Relaxed structures from a DFT study of one Au atom on free-standing graphene with a divacancy whose 4 rim atoms each carry one H

They can include metastable forms and reference structures, such as a clean host or a free molecule. Learned potentials proposed many of the starting structures, and made any amorphous part.

A slab (AuC70H4, net moment 1 μB), relaxed in r2SCAN+rVV10:
75
Lattice="14.7285 0 0 -7.3642 12.7552 0 0 0 14" pbc="T T F"
H -6.751 11.936 5.544
C 7.967 10.89 5.802
C 6.747 10.225 5.862
H 13.747 0.107 6.031
C 6.742 8.818 6.01
C 4.272 10.243 6.047
C 5.496 10.934 5.987
C 5.513 8.122 6.076
C 7.975 8.128 6.103
C 4.278 8.83 6.061
C -5.544 10.269 6.102
C 6.753 6.01 6.226
C 3.064 6.725 6.244
C 5.52 6.715 6.18
C 7.979 6.713 6.199
C 3.055 8.137 6.153
C 9.196 8.845 6.163
C 1.83 8.856 6.194
C 1.829 10.273 6.203
C 3.059 10.975 6.172
C 9.204 0.349 6.345
C 6.758 4.596 6.316
C 1.838 6.029 6.349
C 4.292 6.016 6.258
C 9.208 6.011 6.291
C 0.606 6.74 6.336
C 10.43 6.728 6.305
C -4.305 8.147 6.263
C -1.856 8.159 6.302
C 0.601 8.155 6.263
C -3.086 8.866 6.28
C -0.627 8.864 6.285
C -3.1 10.293 6.322
C -0.63 10.283 6.299
C -4.326 11.001 6.343
C 0.601 10.985 6.276
C 5.496 12.317 6.306
C 0.608 12.4 6.32
C 3.065 12.395 6.295
C 11.658 0.339 6.401
C 6.748 0.355 6.363
C 6.757 1.771 6.386
C 9.218 1.763 6.397
C 5.532 2.483 6.43
C 7.989 2.474 6.379
C 5.529 3.894 6.375
C 7.985 3.89 6.357
C 10.443 3.891 6.449
C 4.298 4.606 6.372
C 9.215 4.595 6.364
C -3.071 6.026 6.368
C -0.618 6.039 6.411
C -1.848 6.742 6.355
C -1.857 10.993 6.351
C -1.848 12.407 6.386
C 4.295 0.365 6.5
C 4.301 1.781 6.532
C 10.455 2.465 6.479
C 3.077 3.912 6.503
C 1.848 4.627 6.493
C 11.663 4.61 6.451
C 11.683 1.756 6.58
C 3.084 2.502 6.634
C -1.837 3.916 6.582
C 0.625 3.935 6.644
C -0.611 4.627 6.556
C -4.307 12.422 6.599
C 12.904 2.508 6.778
C 1.878 1.803 6.901
C 0.628 2.553 6.941
C 1.92 0.413 6.956
C -0.596 1.926 7.12
H -6.328 12.633 7.271
H 14.142 0.939 7.552
Au 5.845 11.834 8.456

A slab (AuC70H4, net moment 1 μB), relaxed in r2SCAN+rVV10:
75
Lattice="14.7285 0 0 -7.3642 12.7552 0 0 0 14" pbc="T T F"
H 13.704 0.131 5.55
C 5.439 12.354 5.802
C 5.472 10.965 5.857
C 5.498 8.128 6.048
C 6.724 8.83 6.039
C 6.712 10.236 5.983
C 4.256 10.256 5.999
H -6.79 11.969 6.029
C 11.655 0.342 6.101
C 5.509 6.723 6.138
C 4.267 8.843 6.061
C 3.041 10.979 6.092
C 4.282 6.023 6.226
C 6.745 6.021 6.182
C 3.054 6.732 6.24
C 7.972 6.729 6.197
C 3.045 8.146 6.163
C 7.965 8.145 6.167
C 1.818 8.861 6.211
C 1.813 10.275 6.187
C 3.052 12.395 6.158
C 9.197 0.353 6.257
C 6.752 1.778 6.347
C 9.211 1.768 6.277
C 11.68 1.762 6.346
C 7.984 2.481 6.296
C 10.453 2.47 6.323
C 5.523 3.903 6.323
C 7.98 3.898 6.279
C 4.292 4.614 6.333
C 6.752 4.606 6.252
C 9.21 4.604 6.297
C 9.202 6.022 6.274
C 10.424 6.735 6.32
C -4.31 8.154 6.346
C 0.591 8.158 6.303
C -0.634 8.868 6.349
C 9.191 8.86 6.294
C 7.91 10.927 6.303
C 0.592 10.988 6.282
C 0.601 12.405 6.298
C 6.744 0.361 6.362
C 5.528 2.492 6.401
C 10.439 3.896 6.352
C 11.658 4.612 6.388
C -3.077 6.03 6.364
C -0.626 6.04 6.424
C 1.829 6.033 6.357
C -1.855 6.746 6.384
C 0.597 6.743 6.363
C -1.862 8.163 6.376
C -3.093 8.873 6.397
C -5.546 10.274 6.4
C -0.638 10.286 6.358
C -1.862 10.997 6.446
C -1.849 12.413 6.447
C 4.302 1.792 6.549
C -1.842 3.91 6.501
C 3.072 3.921 6.481
C -0.619 4.623 6.529
C 1.838 4.629 6.491
C -3.103 10.296 6.479
C 4.3 0.375 6.579
C 3.085 2.517 6.637
C 12.9 2.49 6.602
C 0.614 3.93 6.629
C -4.331 11.004 6.581
C -4.29 12.438 6.778
C 1.887 1.828 6.94
C 0.613 2.537 6.901
C -0.613 1.879 6.96
C 1.957 0.456 7.123
H 14.093 0.847 7.279
H -6.265 12.725 7.559
Au 7.312 10.975 8.45

A slab (AuC70H4, net moment 1 μB), relaxed in r2SCAN+rVV10:
75
Lattice="14.7285 0 0 -7.3642 12.7552 0 0 0 14" pbc="T T F"
H 13.718 0.135 5.124
H -6.707 11.921 5.117
C 6.773 10.23 5.442
C 7.998 10.88 5.388
C 5.513 10.958 5.447
C 5.465 12.347 5.402
C 6.764 8.825 5.65
C 11.685 0.326 5.728
C 5.536 8.123 5.738
C 7.995 8.127 5.743
C 4.306 8.833 5.744
C 4.302 10.248 5.658
C -5.517 10.256 5.712
C 5.541 6.714 5.837
C 7.998 6.709 5.828
C 9.22 8.836 5.79
C 1.851 10.258 5.85
C 3.082 10.964 5.757
C 3.086 12.38 5.802
C 6.772 0.344 5.95
C 9.226 0.338 5.885
C 9.237 1.755 5.89
C 8.009 2.463 5.916
C 10.475 2.46 5.927
C 8.004 3.882 5.914
C 6.777 4.59 5.912
C 9.231 4.588 5.926
C 4.315 6.01 5.925
C 6.773 6.005 5.854
C 9.226 6.005 5.896
C 3.087 6.718 5.938
C 10.451 6.717 5.926
C -4.281 8.134 5.897
C 3.083 8.133 5.856
C -3.06 8.849 5.925
C 1.853 8.844 5.886
C 0.627 10.97 5.91
C 0.633 12.388 5.914
C 6.777 1.759 5.954
C 11.71 1.754 5.958
C 5.551 2.472 6.013
C 5.548 3.885 5.976
C 10.461 3.88 5.972
C 4.321 4.596 6.005
C 11.681 4.595 6.024
C -3.051 6.013 5.99
C 1.86 6.014 6.041
C -1.827 6.724 6.019
C 0.629 6.722 6.04
C -1.832 8.141 5.97
C 0.625 8.138 5.964
C -0.602 8.849 5.965
C -3.072 10.276 5.952
C -0.605 10.266 5.953
C -4.298 10.983 5.951
C -1.832 10.978 5.98
C -1.824 12.394 5.987
C 4.32 0.351 6.084
C 4.322 1.768 6.114
C 3.097 3.896 6.127
C -0.598 6.013 6.098
C 3.103 2.486 6.217
C -1.828 3.891 6.174
C -0.596 4.603 6.222
C 1.867 4.605 6.153
C -4.28 12.404 6.186
C 12.896 2.476 6.267
C 0.644 3.9 6.299
C 1.945 0.387 6.538
C 1.89 1.78 6.463
C 0.654 2.51 6.536
H 14.131 0.784 6.79
C -0.615 1.861 6.791
H -6.292 12.605 6.869
Au -0.84 2.093 8.883

A slab (AuC70H4), relaxed in r2SCAN+rVV10:
75
Lattice="14.7285 0 0 -7.3642 12.7552 0 0 0 14" pbc="T T F"
H 8.183 11.113 5.18
H 5.531 12.643 5.18
C 7.966 10.942 6.247
C 5.491 12.37 6.247
C 6.686 10.188 6.411
C 5.479 10.885 6.411
C 6.723 8.812 6.656
C 4.269 10.229 6.656
C 11.681 0.352 6.825
C 5.504 8.118 6.821
C 7.973 8.136 6.795
C 4.277 8.826 6.821
C -5.537 10.293 6.825
C 3.058 10.974 6.795
Au 0.024 0.044 6.943
C 9.2 8.88 6.885
C 3.089 12.408 6.885
C 6.753 6.02 7.031
C 5.522 6.719 7.007
C 7.981 6.736 6.956
C 3.056 8.142 7.006
C 1.836 8.859 7.031
C 1.841 10.281 6.956
C 9.221 0.356 7.058
C 11.707 1.747 7.127
C 9.228 1.77 7.11
C 10.461 2.471 7.142
C 7.991 3.897 7.145
C 9.219 4.606 7.125
C 9.214 6.025 7.061
C 10.432 6.742 7.092
C -4.304 8.165 7.057
C 0.612 8.159 7.149
C -3.082 8.878 7.11
C -0.622 8.87 7.145
C -3.092 10.295 7.142
C -0.622 10.287 7.125
C -4.342 11.013 7.128
C 0.609 10.993 7.062
C 0.622 12.407 7.094
C 6.753 0.361 7.176
C 6.761 1.777 7.213
C 7.991 2.482 7.158
C 10.452 3.892 7.168
C 6.758 4.61 7.151
C 11.671 4.61 7.202
C -3.065 6.029 7.174
C 4.301 6.029 7.157
C -1.843 6.745 7.211
C 3.07 6.739 7.157
C -1.847 8.163 7.157
C -1.857 10.998 7.169
C -1.845 12.414 7.204
C 4.288 0.367 7.348
C 5.532 2.489 7.32
C -1.828 3.898 7.347
C 5.536 3.911 7.269
C 4.312 4.627 7.301
C -0.612 6.036 7.318
C 1.85 6.048 7.3
C 0.617 6.75 7.267
C 12.912 2.485 7.404
C -4.305 12.426 7.405
C 4.312 1.793 7.454
C 3.091 3.942 7.477
C -0.604 4.632 7.452
C 1.867 4.649 7.476
C 3.097 2.533 7.615
C 0.644 3.949 7.613
C 1.882 0.395 7.875
C -0.6 1.828 7.874
C 1.896 1.866 7.862
C 0.666 2.576 7.862
H 13.927 1.302 8.82
H -5.84 12.713 8.819

A slab (AuC70H4, net moment 1 μB), relaxed in r2SCAN+rVV10:
75
Lattice="14.7285 0 0 -7.3642 12.7552 0 0 0 14" pbc="T T F"
H 14.215 0.814 5.438
C 3.091 3.928 5.63
C 4.315 4.618 5.638
C 6.754 0.355 5.74
C 4.32 1.787 5.711
C 6.77 1.773 5.717
C -0.557 1.854 5.708
C 3.111 2.519 5.676
C 5.549 2.488 5.674
C 5.543 3.902 5.664
C 1.858 4.634 5.712
C 6.77 4.603 5.746
C 1.842 6.039 5.713
C 4.3 6.027 5.699
C 3.07 6.735 5.708
C 9.209 0.345 5.815
C 4.301 0.372 5.833
C 9.224 1.761 5.835
C 0.644 2.535 5.81
C 8 2.475 5.769
C 0.631 3.941 5.798
C 7.997 3.892 5.789
C -0.607 4.624 5.827
C -0.617 6.041 5.816
C 6.76 6.015 5.831
C 0.607 6.743 5.764
C 5.525 6.719 5.808
C 3.056 8.144 5.765
C 0.599 8.156 5.775
C -0.628 8.865 5.827
C 1.827 8.857 5.77
C -0.633 10.282 5.818
C 1.822 10.268 5.803
C 0.598 10.983 5.783
C -1.843 12.408 5.797
C 0.612 12.398 5.766
C 1.903 1.841 5.882
C 10.465 2.46 5.895
C 12.923 2.478 5.868
C -1.824 3.902 5.89
C 10.454 3.887 5.884
C 9.225 4.596 5.862
C 11.673 4.604 5.915
C -3.064 6.023 5.925
C 9.217 6.012 5.929
C -1.845 6.744 5.881
C 7.984 6.72 5.948
C 5.503 8.117 5.937
C -1.854 8.161 5.891
C 4.278 8.834 5.878
C -1.859 10.994 5.871
C 3.048 10.966 5.898
C 3.059 12.382 5.921
C 11.688 1.749 5.975
C 10.438 6.726 5.968
C -4.297 8.145 6.033
C -3.083 8.87 5.982
C 4.26 10.239 5.983
C -3.095 10.295 5.997
H 7.842 11.859 6.014
C 11.651 0.317 6.125
C 7.973 8.125 6.091
C 6.72 8.806 6.128
C 9.204 8.843 6.144
C -4.288 12.453 6.11
C -4.321 11.006 6.151
C 1.954 0.524 6.292
C 6.686 10.184 6.322
C -5.528 10.252 6.258
C 5.459 10.922 6.272
C 7.917 10.889 6.47
C 5.402 12.3 6.481
H 1.114 0.209 6.873
H 13.602 0.022 6.966
Au 7.935 11.293 8.562

A slab (AuC70H4, net moment 1 μB), relaxed in r2SCAN+rVV10:
75
Lattice="14.7285 0 0 -7.3642 12.7552 0 0 0 14" pbc="T T F"
H -6.736 11.891 5.472
H 13.739 0.146 5.786
C 6.75 10.208 5.85
C 7.976 10.855 5.759
C 5.501 10.942 5.9
C 6.742 8.8 6.026
C 5.47 12.339 5.959
C 5.513 8.097 6.105
C 7.973 8.1 6.096
C 4.285 8.809 6.116
C 9.199 8.808 6.137
C -5.536 10.228 6.055
C 4.285 10.228 6.061
C 11.668 0.301 6.226
C 6.752 4.564 6.246
C 6.749 5.978 6.194
C 9.203 5.979 6.24
C 5.517 6.687 6.186
C 7.976 6.683 6.171
C -4.302 8.106 6.24
C 3.061 8.105 6.219
C 1.832 10.232 6.227
C 3.064 10.941 6.163
C 3.069 12.357 6.23
C 6.751 0.318 6.295
C 9.206 0.313 6.277
C 6.755 1.734 6.294
C 9.218 1.731 6.272
C 5.525 2.445 6.343
C 7.988 2.438 6.267
C 10.454 2.44 6.331
C 5.523 3.859 6.308
C 7.981 3.857 6.256
C 10.436 3.856 6.346
C 4.297 4.569 6.343
C 9.206 4.563 6.275
C 4.291 5.982 6.27
C 3.063 6.689 6.293
C 10.429 6.691 6.275
C -1.852 8.112 6.331
C 0.605 8.109 6.333
C -3.079 8.821 6.269
C -0.622 8.821 6.328
C 1.832 8.816 6.253
C -3.09 10.247 6.284
C -0.624 10.238 6.306
C -1.852 10.95 6.319
C 0.608 10.944 6.276
C -4.316 10.956 6.275
C -1.844 12.368 6.323
C 0.614 12.364 6.279
C 4.3 0.324 6.413
C 4.295 1.742 6.444
C 11.655 4.569 6.418
C -3.073 5.987 6.362
C 1.836 5.984 6.41
C -1.849 6.695 6.403
C 0.608 6.693 6.423
C 11.694 1.734 6.455
C 3.073 3.866 6.478
C 1.843 4.572 6.528
C -0.62 5.981 6.51
C -4.3 12.377 6.508
C 3.075 2.459 6.565
C -1.864 3.866 6.645
C 0.627 3.866 6.747
C -0.621 4.579 6.69
C 12.848 2.459 6.811
C 1.929 0.352 6.876
C 1.861 1.753 6.851
C 0.651 2.482 7.029
H -6.319 12.574 7.191
C -0.664 2.006 7.608
Au 13.917 0.204 8.521
H -0.756 2.609 8.528

A slab (AuC70H4, net moment 1 μB), relaxed in r2SCAN+rVV10:
75
Lattice="14.7285 0 0 -7.3642 12.7552 0 0 0 14" pbc="T T F"
Au 14.143 0.604 5.491
H 4.724 12.108 5.482
C 5.293 12.326 6.401
H -6.686 11.934 6.799
C 5.539 10.947 6.975
C 6.776 10.262 7.148
C 8.023 10.903 7.117
C 11.659 0.396 7.203
C 4.33 10.275 7.26
C 3.089 11 7.32
C 6.772 8.858 7.436
C 3.084 12.432 7.369
C 5.552 8.157 7.528
C 4.326 8.869 7.481
C -5.505 10.286 7.484
C 1.875 10.298 7.499
C 9.235 0.372 7.595
C 11.71 1.757 7.562
C 3.1 8.169 7.602
C 8.004 8.16 7.556
C 1.872 8.878 7.587
C 9.234 8.864 7.584
C 0.641 11.005 7.603
C 0.643 12.419 7.647
C 6.784 0.374 7.731
C 9.243 1.785 7.67
C 8.015 2.497 7.74
C 10.478 2.477 7.688
C 10.474 3.902 7.746
C 9.247 4.614 7.749
C 11.696 4.622 7.74
C -3.036 6.037 7.733
C 4.329 6.044 7.745
C 6.784 6.038 7.703
C 9.24 6.035 7.716
C 5.556 6.745 7.668
C 8.01 6.743 7.664
C 10.464 6.745 7.711
C -1.809 6.753 7.734
C 3.103 6.754 7.722
C -4.269 8.164 7.677
C -1.814 8.172 7.697
C 0.644 8.173 7.677
C -3.044 8.88 7.679
C -0.586 8.879 7.677
C -3.055 10.303 7.71
C -0.588 10.299 7.671
C -4.282 11.011 7.716
C -1.815 11.008 7.728
C 6.788 1.792 7.771
C 5.565 2.502 7.84
C 12.937 2.496 7.79
C -1.803 3.915 7.788
C 5.562 3.917 7.82
C 8.015 3.911 7.76
C 4.332 4.63 7.83
C 6.788 4.621 7.768
C -0.581 6.049 7.788
C 1.875 6.048 7.798
C 0.645 6.757 7.761
C -1.807 12.423 7.759
C 4.335 0.38 7.861
C 4.336 1.796 7.91
C 3.109 3.928 7.91
C -0.579 4.628 7.855
C 1.878 4.636 7.902
C -4.262 12.431 7.938
C 3.114 2.512 7.984
C 0.649 3.926 7.956
C -0.586 1.844 8.055
C 0.638 2.515 8.112
C 1.951 0.415 8.236
H 14.107 0.778 8.225
C 1.899 1.8 8.156
H -6.303 12.636 8.518

A slab (C70H4), relaxed in r2SCAN+rVV10:
74
Lattice="14.7285 0 0 -7.3642 12.7552 0 0 0 14" pbc="T T F"
H 13.691 0.139 6.135
H -6.726 11.926 6.138
C 7.978 10.888 6.42
C 5.44 12.353 6.418
C 6.754 10.239 6.478
C 5.491 10.968 6.478
C 6.744 8.836 6.704
C 4.28 10.259 6.703
C 11.661 0.339 6.753
C 5.518 8.134 6.801
C 7.975 8.138 6.8
C 4.285 8.846 6.801
C 9.201 8.848 6.84
C -5.537 10.268 6.755
C 3.06 10.975 6.8
C 3.062 12.392 6.84
C 9.206 0.349 6.946
C 6.755 6.017 6.937
C 5.523 6.726 6.915
C 7.979 6.72 6.899
C -4.301 8.147 6.945
C 3.064 8.146 6.915
C 1.833 8.858 6.936
C 1.83 10.27 6.899
C 6.753 0.355 7.03
C 6.758 1.771 7.046
C 9.216 1.763 6.968
C 11.682 1.758 7
C 7.989 2.474 7.006
C 10.457 2.465 7.002
C 7.985 3.893 7.005
C 10.444 3.891 7.038
C 6.759 4.6 7.005
C 9.215 4.598 7.003
C -3.069 6.025 7.027
C 4.295 6.023 7.005
C 9.208 6.016 6.963
C -1.845 6.739 7.043
C 3.068 6.731 7.005
C 10.433 6.729 6.978
C -1.852 8.156 7.004
C 0.604 8.154 7.004
C -3.081 8.863 6.968
C -0.622 8.862 7.004
C -3.094 10.289 7.003
C -0.626 10.28 7.003
C -4.319 10.996 7.002
C -1.852 10.991 7.039
C 0.605 10.983 6.964
C 0.611 12.399 6.98
C 5.533 2.484 7.111
C 5.53 3.896 7.073
C 4.3 4.608 7.095
C 11.664 4.607 7.06
C -0.616 6.034 7.108
C 1.841 6.028 7.094
C 0.609 6.737 7.072
C -1.842 12.405 7.063
C 4.302 0.362 7.167
C 4.303 1.778 7.207
C 12.9 2.486 7.247
C -1.837 3.906 7.164
C 3.078 3.908 7.207
C -0.612 4.616 7.205
C 1.846 4.62 7.206
C -4.297 12.415 7.25
C 3.084 2.495 7.303
C 0.619 3.918 7.301
C 1.873 1.785 7.526
C 0.61 2.514 7.524
C 1.923 0.4 7.584
C -0.615 1.866 7.581
H 14.089 0.827 7.862
H -6.328 12.615 7.865
